Relaxed crystal structures

KClO3 (P21/m), relaxed in PBE:
{"group": "P2_1/m", "cell": {"a": 4.749, "b": 5.738, "c": 7.408, "beta": 110.38}, "sites": [["K", "2e", 0.1371, 0.25, 0.2942], ["Cl", "2e", 0.4516, 0.25, 0.8164], ["O", "2e", 0.7902, 0.25, 0.8882], ["O", "4f", 0.3491, 0.0385, 0.6884]]}

KClO3 (P213), relaxed in PBE:
{"group": "P2_13", "cell": {"a": 7.357}, "sites": [["K", "4a", 0.0593, 0.0593, 0.0593], ["Cl", "4a", 0.4285, 0.4285, 0.4285], ["O", "12b", 0.321, 0.5795, 0.5171]]}

KClO4 (I41/a), no spin, relaxed in PBE:
{"group": "I4_1/a", "origin": 2, "cell": {"a": 5.349, "c": 13.708}, "sites": [["K", "4b", 0, 0.25, 0.625], ["Cl", "4a", 0, 0.25, 0.125], ["O", "16f", 0.0574, 0.0325, 0.186]]}

KClO3 (P63mc), relaxed in PBE:
{"group": "P6_3mc", "cell": {"a": 5.928, "c": 7.743}, "sites": [["K", "2a", 0, 0, 0], ["Cl", "2b", "1/3", "2/3", 0.1853], ["O", "6c", 0.1965, 0.8035, 0.2557]]}

KCl (F-43m), relaxed in PBE:
{"group": "F-43m", "cell": {"a": 7.071}, "sites": [["K", "4a", 0, 0, 0], ["Cl", "4c", 0.25, 0.25, 0.25]]}
